Relaxed structures from a DFT study of the gas-phase reaction MoCl5 + Si(OH)(CH3)(OSiH3)2 → Mo(OSi(CH3)(OSiH3)2)Cl4 + HCl; second reactant: a molecular model of a silanol beside a methyl, surface modeled: a low-k organosilicate

They can include metastable forms and fragments. Learned potentials proposed many of the starting structures.

A free molecule (1 C, 4 Cl, 9 H, 1 Mo, 3 O and 3 Si atoms, doublet), relaxed in ωB97X-D3(BJ):
21
pbc="F F F"
Mo 1.509 1.273 1.603
C -2.736 -0.085 0.738
H -3.428 -0.46 -0.032
H -2.824 -0.727 1.627
H -3.04 0.937 1.01
Si -1.019 -0.094 0.098
O -0.036 0.469 1.389
O -0.474 -1.564 -0.245
Si 0.756 -2.656 -0.085
H 1.637 -2.59 -1.271
H 1.509 -2.37 1.159
H 0.129 -3.997 0.004
O -0.802 0.95 -1.102
Si -0.023 1.139 -2.552
H 0.661 -0.123 -2.92
H 0.935 2.259 -2.45
H -1.064 1.452 -3.562
Cl 1.732 3.264 0.579
Cl 3.045 0.131 2.787
Cl 2.492 0.362 -0.291
Cl 1.043 2.43 3.517

The reactants' complex (1 C, 5 Cl, 10 H, 1 Mo, 3 O and 3 Si atoms, doublet), relaxed in ωB97X-D3(BJ):
23
pbc="F F F"
Mo 2.367 0.862 1.645
Cl 3.542 1.256 -0.246
Cl 4.056 0.594 3.055
Cl 0.665 0.498 3.077
Cl 2.226 3.131 2.027
Cl 2.331 -1.386 1.084
C 0.771 -0.506 -2.051
H 1.176 0.309 -2.67
H 1.612 -1.086 -1.647
H 0.165 -1.163 -2.693
Si -0.263 0.183 -0.703
O 0.678 1.214 0.256
H 0.367 2.127 0.333
O -0.942 -0.918 0.255
Si -0.891 -2.45 0.862
H -0.414 -2.426 2.261
H -2.279 -2.975 0.813
H -0.016 -3.298 0.017
O -1.423 1.178 -1.258
Si -3.07 1.202 -1.127
H -3.626 -0.116 -1.521
H -3.46 1.512 0.271
H -3.57 2.258 -2.038
